Relaxed structures from a DFT study of a vacancy of O next to interstitial H in ZrO2 (P21/c); at a 3-fold site of O

They can include metastable forms, forms that only their symmetry keeps from distorting, and reference structures, such as a clean host or a free molecule. Many lattices were held, and may come from another functional. Learned potentials proposed many of the starting structures, and made any amorphous part.

A supercell with the defect (1 H, 47 O and 24 Zr atoms, charge +1), relaxed in r2SCAN:
72
Lattice="-6.0151 5.2249 5.2704 -6.0151 -5.2249 5.2704 3.43 0 10.5114" pbc="T T T"
O -3.489 0.882 3.428
Zr -1.762 -0.222 3.73
Zr -4.658 -2.855 4.171
Zr -4.679 2.396 4.162
O -2.947 -1.728 4.469
O -1.1 1.267 5.137
O -5.758 -1.281 5.38
O -0.62 -1.271 5.383
O -5.792 3.947 5.387
O -3.894 -3.516 6.072
O -3.929 1.732 6.075
Zr -2.186 -2.387 6.368
Zr -2.205 2.829 6.364
Zr -5.11 0.217 6.799
Zr 0.038 0.225 6.787
O -3.391 -0.889 7.094
O -6.68 -3.887 7.777
O -6.688 1.343 7.775
O -1.537 1.36 7.779
O -6.205 -1.347 8.011
O -1.064 -1.317 8.01
O -6.205 3.879 8.021
O -4.337 -4.333 8.705
O -9.488 0.897 8.68
O -4.367 0.882 8.717
O 0.8 0.883 8.707
Zr -7.783 -0.225 8.991
Zr -2.643 -0.2 8.996
Zr 2.525 -0.217 8.979
Zr -5.54 -2.836 9.419
Zr -5.554 2.4 9.432
O -8.976 -1.725 9.732
O -3.818 -1.717 9.739
O -3.817 3.479 9.722
O -7.123 1.263 10.413
O -1.961 1.266 10.413
O -6.636 -1.271 10.636
O -1.467 -1.287 10.631
O 0.382 1.73 11.312
O -4.804 -3.463 11.353
O -4.808 1.738 11.391
Zr -3.078 -2.398 11.635
Zr -3.069 2.83 11.637
Zr -5.99 0.182 12.01
Zr -0.805 0.234 12.04
Zr -11.127 0.212 12.066
O 0.898 -0.91 12.316
O -4.238 4.373 12.329
O -9.389 -0.878 12.368
O -4.252 -0.842 12.394
O -2.392 -3.886 13.034
O -2.406 1.332 13.042
O -7.421 1.353 13.089
O -1.908 -1.353 13.267
O -7.047 -1.321 13.279
O -1.916 3.877 13.267
H -5.174 0.869 13.939
Zr -3.404 -0.261 14.267
Zr -8.648 -0.232 14.278
Zr -6.406 -2.826 14.686
Zr -6.455 2.458 14.715
O -4.664 3.425 14.911
O -4.697 -1.665 14.983
O -2.813 -3.958 15.662
O -2.828 1.25 15.654
O -7.999 1.276 15.681
O -7.505 -1.272 15.906
O -5.617 1.663 16.504
Zr -3.914 -2.391 16.886
Zr -3.917 2.813 16.873
Zr -6.841 0.207 17.308
O -5.119 -0.904 17.616

A supercell with the defect (1 H, 47 O and 24 Zr atoms, charge +1), relaxed in HSE06:
72
Lattice="-6.0151 5.2249 5.2704 -6.0151 -5.2249 5.2704 3.43 0 10.5114" pbc="T T T"
O -3.475 0.901 3.408
Zr -1.763 -0.224 3.729
Zr -4.65 -2.858 4.173
Zr -4.676 2.394 4.161
O -2.959 -1.708 4.489
O -1.086 1.268 5.13
O -5.769 -1.282 5.386
O -0.632 -1.273 5.391
O -5.803 3.945 5.394
O -3.879 -3.536 6.05
O -3.917 1.714 6.053
Zr -2.191 -2.383 6.366
Zr -2.211 2.832 6.361
Zr -5.107 0.221 6.8
Zr 0.041 0.228 6.79
O -3.405 -0.907 7.115
O -6.667 -3.888 7.77
O -6.677 1.342 7.766
O -1.526 1.361 7.771
O -6.217 -1.345 8.017
O -1.078 -1.311 8.018
O -6.215 3.881 8.029
O -4.322 -4.311 8.682
O -9.473 0.918 8.655
O -4.355 0.904 8.695
O 0.813 0.905 8.683
Zr -7.788 -0.228 8.986
Zr -2.649 -0.2 8.995
Zr 2.522 -0.218 8.976
Zr -5.536 -2.836 9.419
Zr -5.551 2.398 9.435
O -3.828 3.498 9.742
O -8.988 -1.706 9.751
O -3.832 -1.695 9.762
O -7.111 1.262 10.406
O -1.947 1.267 10.406
O -6.649 -1.272 10.645
O -1.479 -1.29 10.64
O -4.79 -3.483 11.331
O 0.395 1.712 11.292
O -4.796 1.717 11.371
Zr -3.084 -2.396 11.637
Zr -3.073 2.831 11.637
Zr -5.989 0.182 12.011
Zr -0.797 0.237 12.044
Zr -11.122 0.215 12.067
O 0.888 -0.928 12.339
O -9.4 -0.896 12.389
O -4.265 -0.859 12.415
O -4.252 4.351 12.352
O -2.38 -3.889 13.027
O -2.393 1.329 13.035
O -7.404 1.358 13.084
O -1.919 -1.354 13.275
O -7.059 -1.317 13.286
O -1.928 3.878 13.273
H -5.159 0.89 13.924
Zr -3.404 -0.268 14.268
Zr -8.651 -0.233 14.279
Zr -6.402 -2.827 14.686
Zr -6.459 2.466 14.722
O -4.681 3.453 14.938
O -4.704 -1.651 15.002
O -2.816 1.252 15.644
O -2.798 -3.957 15.655
O -7.989 1.28 15.676
O -7.516 -1.272 15.912
O -5.605 1.645 16.482
Zr -3.918 -2.389 16.884
Zr -3.921 2.815 16.87
Zr -6.836 0.211 17.305
O -5.13 -0.922 17.634

A supercell with the defect (1 H, 47 O and 24 Zr atoms, charge +1), relaxed in PBEsol:
72
Lattice="-6.0151 5.2249 5.2704 -6.0151 -5.2249 5.2704 3.43 0 10.5114" pbc="T T T"
O -3.483 0.888 3.422
Zr -1.76 -0.229 3.73
Zr -4.658 -2.865 4.173
Zr -4.682 2.389 4.162
O -2.953 -1.723 4.476
O -1.097 1.266 5.137
O -5.757 -1.282 5.382
O -0.622 -1.27 5.384
O -5.795 3.947 5.388
O -3.886 -3.523 6.065
O -3.923 1.728 6.068
Zr -2.183 -2.379 6.368
Zr -2.204 2.836 6.362
Zr -5.111 0.225 6.8
Zr 0.034 0.233 6.787
O -3.397 -0.893 7.101
O -6.677 -3.886 7.777
O -6.685 1.344 7.774
O -1.534 1.362 7.778
O -6.207 -1.347 8.012
O -1.067 -1.314 8.011
O -6.208 3.879 8.022
O -4.33 -4.327 8.698
O -9.481 0.902 8.672
O -4.36 0.89 8.708
O 0.806 0.891 8.699
Zr -7.781 -0.232 8.989
Zr -2.642 -0.205 8.995
Zr 2.525 -0.223 8.977
Zr -5.542 -2.843 9.419
Zr -5.557 2.392 9.432
O -8.982 -1.721 9.737
O -3.825 -1.711 9.745
O -3.822 3.484 9.728
O -7.121 1.262 10.412
O -1.956 1.266 10.412
O -6.64 -1.271 10.636
O -1.472 -1.286 10.632
O -4.798 -3.469 11.346
O 0.389 1.726 11.306
O -4.802 1.731 11.382
Zr -3.079 -2.391 11.634
Zr -3.068 2.837 11.637
Zr -5.992 0.189 12.01
Zr -0.805 0.241 12.042
Zr -11.128 0.219 12.067
O 0.892 -0.914 12.324
O -4.247 4.365 12.337
O -9.395 -0.885 12.375
O -4.258 -0.847 12.402
O -2.389 -3.887 13.033
O -2.403 1.331 13.041
O -7.416 1.357 13.089
O -1.909 -1.357 13.267
O -7.05 -1.321 13.28
O -1.92 3.876 13.267
H -5.17 0.875 13.93
Zr -3.397 -0.27 14.268
Zr -8.646 -0.239 14.278
Zr -6.406 -2.831 14.687
Zr -6.462 2.457 14.718
O -4.672 3.433 14.92
O -4.699 -1.661 14.989
O -2.809 -3.959 15.662
O -2.826 1.249 15.653
O -7.997 1.276 15.681
O -7.508 -1.272 15.907
O -5.613 1.66 16.498
Zr -3.911 -2.383 16.886
Zr -3.916 2.82 16.872
Zr -6.843 0.215 17.306
O -5.124 -0.908 17.62

A supercell with the defect (1 H, 47 O and 24 Zr atoms, charge +1), relaxed in RPBE:
72
Lattice="-6.0151 5.2249 5.2704 -6.0151 -5.2249 5.2704 3.43 0 10.5114" pbc="T T T"
O -3.505 0.855 3.454
Zr -1.759 -0.227 3.729
Zr -4.664 -2.855 4.173
Zr -4.682 2.392 4.162
O -2.933 -1.753 4.443
O -1.113 1.263 5.144
O -5.747 -1.278 5.375
O -0.608 -1.266 5.376
O -5.781 3.952 5.381
O -3.913 -3.488 6.102
O -3.947 1.762 6.105
Zr -2.183 -2.386 6.367
Zr -2.202 2.834 6.365
Zr -5.111 0.22 6.801
Zr 0.035 0.228 6.787
O -3.373 -0.861 7.067
O -6.695 -3.884 7.783
O -6.7 1.346 7.781
O -1.55 1.363 7.786
O -6.193 -1.351 8.005
O -1.05 -1.323 8.003
O -6.192 3.875 8.014
O -4.357 -4.363 8.735
O -9.504 0.875 8.706
O -4.385 0.851 8.748
O 0.783 0.856 8.736
Zr -7.781 -0.229 8.991
Zr -2.637 -0.207 8.996
Zr 2.526 -0.22 8.977
Zr -5.545 -2.839 9.42
Zr -5.557 2.395 9.432
O -8.961 -1.752 9.707
O -3.801 -1.747 9.711
O -3.799 3.448 9.693
O -7.138 1.26 10.42
O -1.975 1.26 10.421
O -6.625 -1.267 10.63
O -1.452 -1.287 10.625
O 0.367 1.753 11.338
O -4.824 -3.432 11.383
O -4.828 1.768 11.422
Zr -3.076 -2.394 11.633
Zr -3.069 2.832 11.639
Zr -5.992 0.188 12.014
Zr -0.808 0.235 12.04
Zr -11.131 0.216 12.067
O 0.911 -0.892 12.288
O -9.37 -0.847 12.34
O -4.219 4.406 12.297
O -4.238 -0.817 12.369
O -2.404 -3.881 13.039
O -2.418 1.337 13.047
O -7.434 1.352 13.096
O -1.9 -1.354 13.262
O -7.034 -1.324 13.277
O -1.904 3.874 13.262
H -5.194 0.844 13.951
Zr -3.408 -0.258 14.264
Zr -8.647 -0.235 14.279
Zr -6.411 -2.83 14.688
Zr -6.448 2.447 14.709
O -4.64 3.388 14.871
O -4.693 -1.676 14.96
O -2.828 -3.959 15.666
O -2.84 1.246 15.659
O -8.008 1.271 15.687
O -7.495 -1.271 15.903
O -5.621 1.674 16.517
Zr -3.912 -2.386 16.886
Zr -3.91 2.814 16.87
Zr -6.846 0.209 17.308
O -5.106 -0.881 17.594
